Relaxed structures from a DFT study of an adlayer of NO on Ru(10-15)

They can include metastable forms and reference structures, such as a clean host or a free molecule. Learned potentials proposed many of the starting structures, and made any amorphous part.

A slab (NORu80), relaxed in rev-vdW-DF2 with the first 40 atoms held:
82
Lattice="12.5651 0 0 -1.1695 10.7792 0 0 0 22.5" pbc="T T F"
Ru 6.883 0.747 6
Ru 6.591 3.442 6
Ru 6.299 6.136 6
Ru 6.006 8.831 6
Ru 0.308 0.034 6.134
Ru 0.016 2.728 6.134
Ru -0.276 5.423 6.134
Ru -0.569 8.118 6.134
Ru 4.544 1.856 6.804
Ru 4.252 4.551 6.804
Ru 3.96 7.246 6.804
Ru 3.667 9.941 6.804
Ru 10.535 1.143 6.937
Ru 10.242 3.838 6.937
Ru 9.95 6.533 6.937
Ru 9.657 9.227 6.937
Ru 2.498 0.271 7.607
Ru 2.205 2.966 7.607
Ru 1.913 5.661 7.607
Ru 1.621 8.355 7.607
Ru 8.196 2.252 7.741
Ru 7.903 4.947 7.741
Ru 7.611 7.642 7.741
Ru 7.318 10.337 7.741
Ru 0.159 1.381 8.411
Ru -0.134 4.075 8.411
Ru -0.426 6.77 8.411
Ru -0.718 9.465 8.411
Ru 6.149 0.667 8.544
Ru 5.857 3.362 8.544
Ru 5.564 6.057 8.544
Ru 5.272 8.752 8.544
Ru 10.385 2.49 9.214
Ru 10.092 5.185 9.214
Ru 9.8 7.88 9.214
Ru 9.508 10.574 9.214
Ru 3.81 1.777 9.348
Ru 3.518 4.471 9.348
Ru 3.225 7.166 9.348
Ru 2.933 9.861 9.348
Ru 8.341 0.907 10.008
Ru 8.054 3.6 10.005
Ru 7.756 6.294 10.009
Ru 7.443 8.988 9.984
Ru 1.766 0.193 10.116
Ru 1.475 2.884 10.117
Ru 1.186 5.583 10.118
Ru 0.889 8.274 10.117
Ru 5.993 2.025 10.794
Ru 5.699 4.698 10.799
Ru 5.423 7.418 10.811
Ru 5.128 10.087 10.812
Ru 11.98 1.294 10.942
Ru 11.675 3.994 10.938
Ru 11.393 6.695 10.943
Ru 11.115 9.385 10.928
Ru 3.637 3.127 11.638
Ru 3.354 5.813 11.646
Ru 3.044 8.509 11.646
Ru 3.927 0.424 11.653
Ru 9.625 2.4 11.736
Ru 9.331 5.109 11.734
Ru 9.077 7.742 11.742
Ru 8.772 10.553 11.742
Ru 1.577 1.535 12.335
Ru 1.276 4.229 12.327
Ru 0.991 6.917 12.336
Ru 0.712 9.62 12.32
Ru 7.517 0.861 12.474
Ru 7.268 3.516 12.473
Ru 6.943 6.163 12.476
Ru 6.692 8.908 12.587
Ru 11.896 2.66 13.083
Ru 11.604 5.342 13.084
Ru 11.301 8.062 13.127
N 8.673 9.121 13.122
Ru 11.01 10.717 13.127
Ru 5.307 1.939 13.23
Ru 5.021 4.633 13.237
Ru 4.731 7.33 13.234
Ru 4.439 10.027 13.236
O 9.71 9.232 14.073

A slab (NORu80), relaxed in rev-vdW-DF2 with the first 40 atoms held:
82
Lattice="12.5651 0 0 -1.1695 10.7792 0 0 0 22.5" pbc="T T F"
Ru 6.883 0.747 6
Ru 6.591 3.442 6
Ru 6.299 6.136 6
Ru 6.006 8.831 6
Ru 0.308 0.034 6.134
Ru 0.016 2.728 6.134
Ru -0.276 5.423 6.134
Ru -0.569 8.118 6.134
Ru 4.544 1.856 6.804
Ru 4.252 4.551 6.804
Ru 3.96 7.246 6.804
Ru 3.667 9.941 6.804
Ru 10.535 1.143 6.937
Ru 10.242 3.838 6.937
Ru 9.95 6.533 6.937
Ru 9.657 9.227 6.937
Ru 2.498 0.271 7.607
Ru 2.205 2.966 7.607
Ru 1.913 5.661 7.607
Ru 1.621 8.355 7.607
Ru 8.196 2.252 7.741
Ru 7.903 4.947 7.741
Ru 7.611 7.642 7.741
Ru 7.318 10.337 7.741
Ru 0.159 1.381 8.411
Ru -0.134 4.075 8.411
Ru -0.426 6.77 8.411
Ru -0.718 9.465 8.411
Ru 6.149 0.667 8.544
Ru 5.857 3.362 8.544
Ru 5.564 6.057 8.544
Ru 5.272 8.752 8.544
Ru 10.385 2.49 9.214
Ru 10.092 5.185 9.214
Ru 9.8 7.88 9.214
Ru 9.508 10.574 9.214
Ru 3.81 1.777 9.348
Ru 3.518 4.471 9.348
Ru 3.225 7.166 9.348
Ru 2.933 9.861 9.348
Ru 8.35 0.904 10.007
Ru 8.06 3.602 10.017
Ru 7.765 6.298 10.007
Ru 7.469 8.99 10.009
Ru 1.763 0.191 10.11
Ru 1.472 2.886 10.113
Ru 1.177 5.581 10.11
Ru 0.893 8.275 10.112
Ru 5.994 2.02 10.808
Ru 5.704 4.705 10.807
Ru 5.419 7.399 10.79
Ru 5.125 10.105 10.79
Ru 11.973 1.297 10.933
Ru 11.678 3.994 10.934
Ru 11.386 6.692 10.933
Ru 11.091 9.383 10.935
Ru 3.914 0.421 11.636
Ru 3.63 3.121 11.611
Ru 3.328 5.816 11.636
Ru 9.626 2.407 11.745
Ru 9.333 5.104 11.746
Ru 9.043 7.798 11.739
Ru 3.056 8.512 11.652
Ru 8.752 10.492 11.739
Ru 1.58 1.533 12.317
Ru 1.285 4.229 12.318
Ru 0.993 6.926 12.322
Ru 0.703 9.615 12.322
Ru 7.566 0.816 12.468
Ru 7.315 3.52 12.456
Ru 6.98 6.218 12.468
Ru 6.67 8.904 12.466
Ru 11.883 2.652 13.079
Ru 11.594 5.349 13.077
Ru 11.305 8.044 13.08
Ru 11.015 10.739 13.078
Ru 4.745 7.315 13.222
Ru 4.45 10.042 13.223
Ru 5.32 1.885 13.306
Ru 5.015 4.69 13.306
N 5.116 3.284 14.652
O 4.87 3.251 15.838

A slab (NORu80), relaxed in rev-vdW-DF2 with the first 40 atoms held:
82
Lattice="12.5651 0 0 -1.1695 10.7792 0 0 0 22.5" pbc="T T F"
Ru 6.883 0.747 6
Ru 6.591 3.442 6
Ru 6.299 6.136 6
Ru 6.006 8.831 6
Ru 0.308 0.034 6.134
Ru 0.016 2.728 6.134
Ru -0.276 5.423 6.134
Ru -0.569 8.118 6.134
Ru 4.544 1.856 6.804
Ru 4.252 4.551 6.804
Ru 3.96 7.246 6.804
Ru 3.667 9.941 6.804
Ru 10.535 1.143 6.937
Ru 10.242 3.838 6.937
Ru 9.95 6.533 6.937
Ru 9.657 9.227 6.937
Ru 2.498 0.271 7.607
Ru 2.205 2.966 7.607
Ru 1.913 5.661 7.607
Ru 1.621 8.355 7.607
Ru 8.196 2.252 7.741
Ru 7.903 4.947 7.741
Ru 7.611 7.642 7.741
Ru 7.318 10.337 7.741
Ru 0.159 1.381 8.411
Ru -0.134 4.075 8.411
Ru -0.426 6.77 8.411
Ru -0.718 9.465 8.411
Ru 6.149 0.667 8.544
Ru 5.857 3.362 8.544
Ru 5.564 6.057 8.544
Ru 5.272 8.752 8.544
Ru 10.385 2.49 9.214
Ru 10.092 5.185 9.214
Ru 9.8 7.88 9.214
Ru 9.508 10.574 9.214
Ru 3.81 1.777 9.348
Ru 3.518 4.471 9.348
Ru 3.225 7.166 9.348
Ru 2.933 9.861 9.348
Ru 8.349 0.907 10.01
Ru 8.057 3.601 10.009
Ru 7.761 6.292 10.007
Ru 7.468 8.993 10.009
Ru 1.77 0.189 10.122
Ru 1.477 2.886 10.113
Ru 1.184 5.583 10.121
Ru 0.881 8.275 10.116
Ru 6.002 2.016 10.796
Ru 5.71 4.711 10.797
Ru 5.419 7.405 10.795
Ru 5.126 10.099 10.795
Ru 11.966 1.3 10.942
Ru 11.673 3.992 10.943
Ru 11.386 6.686 10.93
Ru 11.093 9.386 10.93
Ru 3.925 0.427 11.643
Ru 3.638 3.121 11.642
Ru 3.341 5.815 11.644
Ru 9.623 2.408 11.748
Ru 9.34 5.106 11.726
Ru 9.035 7.796 11.732
Ru 3.047 8.51 11.651
Ru 8.756 10.491 11.727
Ru 1.574 1.53 12.324
Ru 1.282 4.23 12.324
Ru 1.016 6.908 12.323
Ru 0.721 9.638 12.323
Ru 7.546 0.822 12.47
Ru 7.257 3.513 12.472
Ru 6.963 6.211 12.471
Ru 6.673 8.905 12.472
Ru 11.884 2.653 13.078
Ru 11.61 5.335 13.085
Ru 11.022 10.754 13.085
Ru 5.32 1.94 13.23
Ru 5.028 4.636 13.231
Ru 4.735 7.33 13.229
Ru 11.281 8.041 13.203
Ru 4.44 10.027 13.229
N 11.071 8.015 14.962
O 10.88 7.992 16.121

A slab (NORu80), relaxed in rev-vdW-DF2 with the first 40 atoms held:
82
Lattice="12.5651 0 0 -1.1695 10.7792 0 0 0 22.5" pbc="T T F"
Ru 6.883 0.747 6
Ru 6.591 3.442 6
Ru 6.299 6.136 6
Ru 6.006 8.831 6
Ru 0.308 0.034 6.134
Ru 0.016 2.728 6.134
Ru -0.276 5.423 6.134
Ru -0.569 8.118 6.134
Ru 4.544 1.856 6.804
Ru 4.252 4.551 6.804
Ru 3.96 7.246 6.804
Ru 3.667 9.941 6.804
Ru 10.535 1.143 6.937
Ru 10.242 3.838 6.937
Ru 9.95 6.533 6.937
Ru 9.657 9.227 6.937
Ru 2.498 0.271 7.607
Ru 2.205 2.966 7.607
Ru 1.913 5.661 7.607
Ru 1.621 8.355 7.607
Ru 8.196 2.252 7.741
Ru 7.903 4.947 7.741
Ru 7.611 7.642 7.741
Ru 7.318 10.337 7.741
Ru 0.159 1.381 8.411
Ru -0.134 4.075 8.411
Ru -0.426 6.77 8.411
Ru -0.718 9.465 8.411
Ru 6.149 0.667 8.544
Ru 5.857 3.362 8.544
Ru 5.564 6.057 8.544
Ru 5.272 8.752 8.544
Ru 10.385 2.49 9.214
Ru 10.092 5.185 9.214
Ru 9.8 7.88 9.214
Ru 9.508 10.574 9.214
Ru 3.81 1.777 9.348
Ru 3.518 4.471 9.348
Ru 3.225 7.166 9.348
Ru 2.933 9.861 9.348
Ru 8.348 0.904 10.009
Ru 8.053 3.601 10.016
Ru 7.76 6.295 10.016
Ru 7.471 8.993 10.008
Ru 1.769 0.193 10.113
Ru 1.472 2.884 10.112
Ru 1.178 5.583 10.112
Ru 0.892 8.274 10.114
Ru 6 2.024 10.789
Ru 5.699 4.709 10.791
Ru 5.417 7.396 10.789
Ru 5.125 10.099 10.791
Ru 11.966 1.299 10.936
Ru 11.677 3.993 10.936
Ru 11.381 6.689 10.934
Ru 11.093 9.384 10.936
Ru 3.623 3.12 11.63
Ru 3.331 5.814 11.629
Ru 3.925 0.431 11.652
Ru 9.625 2.406 11.743
Ru 9.332 5.104 11.739
Ru 9.039 7.798 11.745
Ru 3.05 8.506 11.652
Ru 8.757 10.494 11.739
Ru 1.572 1.532 12.325
Ru 1.292 4.229 12.314
Ru 0.983 6.924 12.326
Ru 0.709 9.618 12.321
Ru 7.545 0.827 12.466
Ru 7.279 3.498 12.472
Ru 6.983 6.231 12.472
Ru 6.669 8.897 12.467
Ru 11.887 2.654 13.081
Ru 11.594 5.347 13.081
Ru 11.3 8.046 13.079
Ru 11.011 10.736 13.08
Ru 5.323 1.911 13.223
Ru 4.73 7.361 13.222
Ru 4.445 10.025 13.219
Ru 5.005 4.634 13.352
N 4.778 4.608 15.107
O 4.64 4.593 16.274

A slab (NORu80), relaxed in rev-vdW-DF2 with the first 40 atoms held:
82
Lattice="12.5651 0 0 -1.1695 10.7792 0 0 0 22.5" pbc="T T F"
Ru 6.883 0.747 6
Ru 6.591 3.442 6
Ru 6.299 6.136 6
Ru 6.006 8.831 6
Ru 0.308 0.034 6.134
Ru 0.016 2.728 6.134
Ru -0.276 5.423 6.134
Ru -0.569 8.118 6.134
Ru 4.544 1.856 6.804
Ru 4.252 4.551 6.804
Ru 3.96 7.246 6.804
Ru 3.667 9.941 6.804
Ru 10.535 1.143 6.937
Ru 10.242 3.838 6.937
Ru 9.95 6.533 6.937
Ru 9.657 9.227 6.937
Ru 2.498 0.271 7.607
Ru 2.205 2.966 7.607
Ru 1.913 5.661 7.607
Ru 1.621 8.355 7.607
Ru 8.196 2.252 7.741
Ru 7.903 4.947 7.741
Ru 7.611 7.642 7.741
Ru 7.318 10.337 7.741
Ru 0.159 1.381 8.411
Ru -0.134 4.075 8.411
Ru -0.426 6.77 8.411
Ru -0.718 9.465 8.411
Ru 6.149 0.667 8.544
Ru 5.857 3.362 8.544
Ru 5.564 6.057 8.544
Ru 5.272 8.752 8.544
Ru 10.385 2.49 9.214
Ru 10.092 5.185 9.214
Ru 9.8 7.88 9.214
Ru 9.508 10.574 9.214
Ru 3.81 1.777 9.348
Ru 3.518 4.471 9.348
Ru 3.225 7.166 9.348
Ru 2.933 9.861 9.348
Ru 8.351 0.907 10.011
Ru 8.054 3.597 10.006
Ru 7.764 6.296 10.011
Ru 7.468 8.993 10.007
Ru 1.771 0.187 10.116
Ru 1.478 2.89 10.116
Ru 1.181 5.574 10.116
Ru 0.887 8.283 10.115
Ru 6 2.015 10.796
Ru 5.712 4.71 10.795
Ru 5.415 7.404 10.796
Ru 5.128 10.101 10.793
Ru 11.968 1.299 10.936
Ru 11.669 3.985 10.932
Ru 11.083 9.389 10.931
Ru 11.386 6.689 10.951
Ru 3.928 0.427 11.643
Ru 3.636 3.121 11.644
Ru 3.341 5.814 11.646
Ru 3.048 8.511 11.649
Ru 9.635 2.415 11.744
Ru 9.339 5.092 11.717
Ru 9.045 7.808 11.716
Ru 8.759 10.487 11.744
Ru 1.579 1.533 12.318
Ru 1.292 4.216 12.331
Ru 1.022 6.927 12.304
Ru 0.705 9.631 12.331
Ru 7.546 0.819 12.473
Ru 7.258 3.515 12.468
Ru 6.961 6.21 12.473
Ru 6.674 8.906 12.467
Ru 11.893 2.633 13.088
Ru 11.012 10.758 13.088
Ru 5.322 1.94 13.231
Ru 5.03 4.635 13.23
Ru 11.607 5.406 13.151
Ru 4.737 7.332 13.23
Ru 11.326 7.988 13.153
Ru 4.444 10.026 13.229
N 10.951 6.641 14.546
O 10.5 6.59 15.657

A slab (N4O4Ru80), relaxed in rev-vdW-DF2 with the first 40 atoms held:
88
Lattice="12.5651 0 0 -1.1695 10.7792 0 0 0 22.5" pbc="T T F"
Ru 6.883 0.747 6
Ru 6.591 3.442 6
Ru 6.299 6.136 6
Ru 6.006 8.831 6
Ru 0.308 0.034 6.134
Ru 0.016 2.728 6.134
Ru -0.276 5.423 6.134
Ru -0.569 8.118 6.134
Ru 4.544 1.856 6.804
Ru 4.252 4.551 6.804
Ru 3.96 7.246 6.804
Ru 3.667 9.941 6.804
Ru 10.535 1.143 6.937
Ru 10.242 3.838 6.937
Ru 9.95 6.533 6.937
Ru 9.657 9.227 6.937
Ru 2.498 0.271 7.607
Ru 2.205 2.966 7.607
Ru 1.913 5.661 7.607
Ru 1.621 8.355 7.607
Ru 8.196 2.252 7.741
Ru 7.903 4.947 7.741
Ru 7.611 7.642 7.741
Ru 7.318 10.337 7.741
Ru 0.159 1.381 8.411
Ru -0.134 4.075 8.411
Ru -0.426 6.77 8.411
Ru -0.718 9.465 8.411
Ru 6.149 0.667 8.544
Ru 5.857 3.362 8.544
Ru 5.564 6.057 8.544
Ru 5.272 8.752 8.544
Ru 10.385 2.49 9.214
Ru 10.092 5.185 9.214
Ru 9.8 7.88 9.214
Ru 9.508 10.574 9.214
Ru 3.81 1.777 9.348
Ru 3.518 4.471 9.348
Ru 3.225 7.166 9.348
Ru 2.933 9.861 9.348
Ru 8.344 0.906 10.024
Ru 8.029 3.597 9.981
Ru 7.759 6.295 10.024
Ru 7.444 8.987 9.981
Ru 1.765 0.195 10.122
Ru 1.468 2.883 10.117
Ru 1.18 5.585 10.122
Ru 0.883 8.272 10.117
Ru 5.989 2.028 10.823
Ru 5.691 4.692 10.829
Ru 5.404 7.418 10.823
Ru 5.107 10.082 10.829
Ru 11.708 3.997 10.926
Ru 11.123 9.387 10.926
Ru 11.987 1.3 10.953
Ru 11.402 6.689 10.953
Ru 3.925 0.424 11.611
Ru 3.613 3.121 11.621
Ru 3.34 5.814 11.611
Ru 3.029 8.511 11.621
Ru 9.656 2.373 11.742
Ru 9.357 5.143 11.741
Ru 9.071 7.763 11.742
Ru 8.772 10.533 11.741
Ru 1.572 1.535 12.346
Ru 1.289 4.231 12.322
Ru 0.987 6.924 12.346
Ru 0.704 9.62 12.322
Ru 7.545 0.82 12.46
Ru 6.961 6.21 12.46
Ru 7.308 3.521 12.551
Ru 6.723 8.911 12.551
Ru 11.894 2.678 13.127
Ru 11.605 5.325 13.128
Ru 11.309 8.068 13.127
Ru 11.021 10.715 13.128
N 9.28 3.733 13.165
N 8.695 9.122 13.165
Ru 5.297 2.015 13.313
Ru 5.023 4.559 13.319
Ru 4.712 7.404 13.313
Ru 4.438 9.949 13.319
O 10.333 3.848 14.09
O 9.749 9.237 14.09
N 5.274 0.576 14.631
N 4.69 5.966 14.632
O 4.984 0.543 15.805
O 4.4 5.932 15.806

A slab (N4O4Ru80), relaxed in rev-vdW-DF2 with the first 40 atoms held:
88
Lattice="12.5651 0 0 -1.1695 10.7792 0 0 0 22.5" pbc="T T F"
Ru 6.883 0.747 6
Ru 6.591 3.442 6
Ru 6.299 6.136 6
Ru 6.006 8.831 6
Ru 0.308 0.034 6.134
Ru 0.016 2.728 6.134
Ru -0.276 5.423 6.134
Ru -0.569 8.118 6.134
Ru 4.544 1.856 6.804
Ru 4.252 4.551 6.804
Ru 3.96 7.246 6.804
Ru 3.667 9.941 6.804
Ru 10.535 1.143 6.937
Ru 10.242 3.838 6.937
Ru 9.95 6.533 6.937
Ru 9.657 9.227 6.937
Ru 2.498 0.271 7.607
Ru 2.205 2.966 7.607
Ru 1.913 5.661 7.607
Ru 1.621 8.355 7.607
Ru 8.196 2.252 7.741
Ru 7.903 4.947 7.741
Ru 7.611 7.642 7.741
Ru 7.318 10.337 7.741
Ru 0.159 1.381 8.411
Ru -0.134 4.075 8.411
Ru -0.426 6.77 8.411
Ru -0.718 9.465 8.411
Ru 6.149 0.667 8.544
Ru 5.857 3.362 8.544
Ru 5.564 6.057 8.544
Ru 5.272 8.752 8.544
Ru 10.385 2.49 9.214
Ru 10.092 5.185 9.214
Ru 9.8 7.88 9.214
Ru 9.508 10.574 9.214
Ru 3.81 1.777 9.348
Ru 3.518 4.471 9.348
Ru 3.225 7.166 9.348
Ru 2.933 9.861 9.348
Ru 8.316 0.901 9.991
Ru 8.043 3.599 10.029
Ru 7.731 6.29 9.991
Ru 7.459 8.988 10.029
Ru 1.765 0.186 10.127
Ru 1.473 2.896 10.124
Ru 1.181 5.576 10.126
Ru 0.888 8.285 10.124
Ru 5.99 1.999 10.81
Ru 5.703 4.721 10.793
Ru 5.406 7.388 10.811
Ru 5.117 10.11 10.793
Ru 11.999 1.303 10.932
Ru 11.414 6.692 10.932
Ru 11.69 3.998 10.954
Ru 11.105 9.388 10.954
Ru 3.916 0.421 11.622
Ru 3.626 3.125 11.635
Ru 3.331 5.811 11.622
Ru 3.042 8.515 11.635
Ru 9.646 2.454 11.733
Ru 9.361 5.061 11.736
Ru 9.061 7.844 11.733
Ru 8.776 10.451 11.737
Ru 1.59 1.542 12.323
Ru 1.006 6.931 12.322
Ru 1.26 4.228 12.362
Ru 0.675 9.618 12.362
Ru 7.211 3.525 12.479
Ru 6.626 8.915 12.48
Ru 7.58 0.8 12.574
Ru 6.995 6.189 12.575
N 9.553 1.035 13.143
Ru 11.889 2.625 13.128
Ru 11.593 5.379 13.128
N 8.967 6.425 13.143
Ru 11.304 8.015 13.128
Ru 11.009 10.768 13.127
Ru 5.014 4.643 13.216
Ru 4.429 10.032 13.216
Ru 5.266 1.936 13.362
Ru 4.682 7.326 13.362
O 10.591 1.156 14.086
O 10.006 6.545 14.085
N 4.949 1.918 15.103
N 4.365 7.309 15.104
O 4.75 1.906 16.26
O 4.166 7.297 16.261

A slab (N4O4Ru80), relaxed in rev-vdW-DF2 with the first 40 atoms held:
88
Lattice="12.5651 0 0 -1.1695 10.7792 0 0 0 22.5" pbc="T T F"
Ru 6.883 0.747 6
Ru 6.591 3.442 6
Ru 6.299 6.136 6
Ru 6.006 8.831 6
Ru 0.308 0.034 6.134
Ru 0.016 2.728 6.134
Ru -0.276 5.423 6.134
Ru -0.569 8.118 6.134
Ru 4.544 1.856 6.804
Ru 4.252 4.551 6.804
Ru 3.96 7.246 6.804
Ru 3.667 9.941 6.804
Ru 10.535 1.143 6.937
Ru 10.242 3.838 6.937
Ru 9.95 6.533 6.937
Ru 9.657 9.227 6.937
Ru 2.498 0.271 7.607
Ru 2.205 2.966 7.607
Ru 1.913 5.661 7.607
Ru 1.621 8.355 7.607
Ru 8.196 2.252 7.741
Ru 7.903 4.947 7.741
Ru 7.611 7.642 7.741
Ru 7.318 10.337 7.741
Ru 0.159 1.381 8.411
Ru -0.134 4.075 8.411
Ru -0.426 6.77 8.411
Ru -0.718 9.465 8.411
Ru 6.149 0.667 8.544
Ru 5.857 3.362 8.544
Ru 5.564 6.057 8.544
Ru 5.272 8.752 8.544
Ru 10.385 2.49 9.214
Ru 10.092 5.185 9.214
Ru 9.8 7.88 9.214
Ru 9.508 10.574 9.214
Ru 3.81 1.777 9.348
Ru 3.518 4.471 9.348
Ru 3.225 7.166 9.348
Ru 2.933 9.861 9.348
Ru 8.341 0.903 10.029
Ru 8.027 3.6 9.992
Ru 7.752 6.297 10.013
Ru 7.442 8.986 9.983
Ru 1.761 0.195 10.123
Ru 1.469 2.884 10.121
Ru 1.182 5.585 10.121
Ru 0.889 8.272 10.122
Ru 5.993 2.028 10.82
Ru 5.692 4.681 10.813
Ru 5.418 7.421 10.798
Ru 5.108 10.089 10.828
Ru 11.706 3.999 10.927
Ru 11.12 9.385 10.929
Ru 11.992 1.297 10.953
Ru 11.4 6.692 10.952
Ru 3.922 0.412 11.598
Ru 3.624 3.133 11.592
Ru 3.039 8.522 11.638
Ru 9.653 2.372 11.742
Ru 9.354 5.146 11.74
Ru 3.345 5.807 11.652
Ru 9.071 7.755 11.736
Ru 8.773 10.539 11.734
Ru 1.575 1.535 12.344
Ru 1.288 4.233 12.324
Ru 0.702 9.615 12.326
Ru 0.983 6.923 12.353
Ru 7.542 0.812 12.47
Ru 7.321 3.534 12.539
Ru 6.911 6.205 12.481
Ru 6.702 8.895 12.576
Ru 11.891 2.678 13.126
Ru 11.607 5.324 13.127
Ru 11.306 8.069 13.128
N 8.681 9.123 13.144
Ru 11.015 10.713 13.128
N 9.28 3.733 13.158
Ru 4.722 7.345 13.211
Ru 5.006 4.656 13.317
Ru 4.433 9.974 13.334
Ru 5.269 1.956 13.407
O 10.333 3.845 14.091
O 9.724 9.24 14.08
N 5.243 0.527 14.725
N 4.979 3.329 14.762
O 5.072 0.357 15.903
O 4.797 3.442 15.943

A slab (N4O4Ru80), relaxed in rev-vdW-DF2 with the first 40 atoms held:
88
Lattice="12.5651 0 0 -1.1695 10.7792 0 0 0 22.5" pbc="T T F"
Ru 6.883 0.747 6
Ru 6.591 3.442 6
Ru 6.299 6.136 6
Ru 6.006 8.831 6
Ru 0.308 0.034 6.134
Ru 0.016 2.728 6.134
Ru -0.276 5.423 6.134
Ru -0.569 8.118 6.134
Ru 4.544 1.856 6.804
Ru 4.252 4.551 6.804
Ru 3.96 7.246 6.804
Ru 3.667 9.941 6.804
Ru 10.535 1.143 6.937
Ru 10.242 3.838 6.937
Ru 9.95 6.533 6.937
Ru 9.657 9.227 6.937
Ru 2.498 0.271 7.607
Ru 2.205 2.966 7.607
Ru 1.913 5.661 7.607
Ru 1.621 8.355 7.607
Ru 8.196 2.252 7.741
Ru 7.903 4.947 7.741
Ru 7.611 7.642 7.741
Ru 7.318 10.337 7.741
Ru 0.159 1.381 8.411
Ru -0.134 4.075 8.411
Ru -0.426 6.77 8.411
Ru -0.718 9.465 8.411
Ru 6.149 0.667 8.544
Ru 5.857 3.362 8.544
Ru 5.564 6.057 8.544
Ru 5.272 8.752 8.544
Ru 10.385 2.49 9.214
Ru 10.092 5.185 9.214
Ru 9.8 7.88 9.214
Ru 9.508 10.574 9.214
Ru 3.81 1.777 9.348
Ru 3.518 4.471 9.348
Ru 3.225 7.166 9.348
Ru 2.933 9.861 9.348
Ru 8.321 0.904 9.993
Ru 8.047 3.602 10.014
Ru 7.73 6.29 9.989
Ru 7.458 8.987 10.03
Ru 1.765 0.187 10.126
Ru 1.472 2.891 10.121
Ru 1.181 5.576 10.123
Ru 0.883 8.282 10.122
Ru 5.989 1.989 10.819
Ru 5.702 4.727 10.796
Ru 5.407 7.391 10.808
Ru 5.118 10.11 10.809
Ru 12 1.302 10.93
Ru 11.411 6.691 10.931
Ru 11.691 3.998 10.952
Ru 11.112 9.385 10.951
Ru 3.919 0.42 11.604
Ru 3.63 3.125 11.645
Ru 3.332 5.815 11.623
Ru 3.032 8.502 11.618
Ru 9.65 2.453 11.739
Ru 9.364 5.061 11.735
Ru 9.063 7.844 11.731
Ru 8.778 10.454 11.741
Ru 1.588 1.536 12.323
Ru 0.998 6.921 12.324
Ru 1.268 4.229 12.355
Ru 0.688 9.621 12.353
Ru 7.614 0.825 12.543
Ru 7.208 3.517 12.476
Ru 6.637 8.905 12.489
Ru 7.005 6.194 12.567
N 9.572 1.038 13.149
Ru 11.898 2.626 13.127
Ru 11.595 5.375 13.128
N 8.973 6.428 13.144
Ru 11.303 8.017 13.127
Ru 11.013 10.764 13.128
Ru 5.025 4.617 13.217
Ru 5.286 1.987 13.312
Ru 4.403 10.017 13.296
Ru 4.692 7.323 13.356
O 10.618 1.152 14.091
O 10.016 6.548 14.084
N 5.375 0.594 14.677
N 4.396 7.327 15.104
O 5.099 0.546 15.852
O 4.218 7.339 16.262

A slab (N6O6Ru80), relaxed in rev-vdW-DF2 with the first 40 atoms held:
92
Lattice="12.5651 0 0 -1.1695 10.7792 0 0 0 22.5" pbc="T T F"
Ru 6.883 0.747 6
Ru 6.591 3.442 6
Ru 6.299 6.136 6
Ru 6.006 8.831 6
Ru 0.308 0.034 6.134
Ru 0.016 2.728 6.134
Ru -0.276 5.423 6.134
Ru -0.569 8.118 6.134
Ru 4.544 1.856 6.804
Ru 4.252 4.551 6.804
Ru 3.96 7.246 6.804
Ru 3.667 9.941 6.804
Ru 10.535 1.143 6.937
Ru 10.242 3.838 6.937
Ru 9.95 6.533 6.937
Ru 9.657 9.227 6.937
Ru 2.498 0.271 7.607
Ru 2.205 2.966 7.607
Ru 1.913 5.661 7.607
Ru 1.621 8.355 7.607
Ru 8.196 2.252 7.741
Ru 7.903 4.947 7.741
Ru 7.611 7.642 7.741
Ru 7.318 10.337 7.741
Ru 0.159 1.381 8.411
Ru -0.134 4.075 8.411
Ru -0.426 6.77 8.411
Ru -0.718 9.465 8.411
Ru 6.149 0.667 8.544
Ru 5.857 3.362 8.544
Ru 5.564 6.057 8.544
Ru 5.272 8.752 8.544
Ru 10.385 2.49 9.214
Ru 10.092 5.185 9.214
Ru 9.8 7.88 9.214
Ru 9.508 10.574 9.214
Ru 3.81 1.777 9.348
Ru 3.518 4.471 9.348
Ru 3.225 7.166 9.348
Ru 2.933 9.861 9.348
Ru 8.347 0.908 10.033
Ru 8.025 3.595 9.98
Ru 7.749 6.292 10.021
Ru 7.436 8.989 9.99
Ru 1.758 0.184 10.127
Ru 1.467 2.892 10.123
Ru 1.179 5.581 10.124
Ru 0.886 8.279 10.124
Ru 5.995 2.017 10.813
Ru 5.696 4.708 10.82
Ru 5.404 7.416 10.815
Ru 5.111 10.084 10.817
Ru 11.698 4.008 10.916
Ru 11.406 6.689 10.947
Ru 11.119 9.373 10.915
Ru 11.991 1.301 10.955
Ru 3.912 0.422 11.613
Ru 3.61 3.119 11.635
Ru 3.333 5.808 11.608
Ru 3.042 8.516 11.589
Ru 9.662 2.377 11.744
Ru 9.361 5.147 11.722
Ru 9.07 7.761 11.727
Ru 8.774 10.528 11.747
Ru 1.605 1.546 12.322
Ru 1.286 4.241 12.334
Ru 0.994 6.924 12.334
Ru 0.709 9.607 12.33
Ru 7.544 0.822 12.469
Ru 7.308 3.526 12.549
Ru 6.954 6.207 12.467
Ru 6.742 8.908 12.539
Ru 11.588 5.359 13.131
Ru 11.292 8.028 13.131
Ru 12.159 0.009 13.209
Ru 11.879 2.599 13.21
N 9.287 3.751 13.155
N 8.71 9.107 13.162
Ru 5.303 2.006 13.305
Ru 5.024 4.564 13.309
Ru 4.693 7.353 13.408
Ru 4.409 9.997 13.407
O 10.317 3.927 14.08
O 9.76 9.161 14.085
N 11.623 1.26 14.632
N 5.253 0.638 14.702
N 4.659 5.893 14.697
N 4.377 8.655 14.845
O 11.123 1.207 15.715
O 5.022 0.785 15.872
O 4.454 5.698 15.864
O 4.245 8.64 16.03
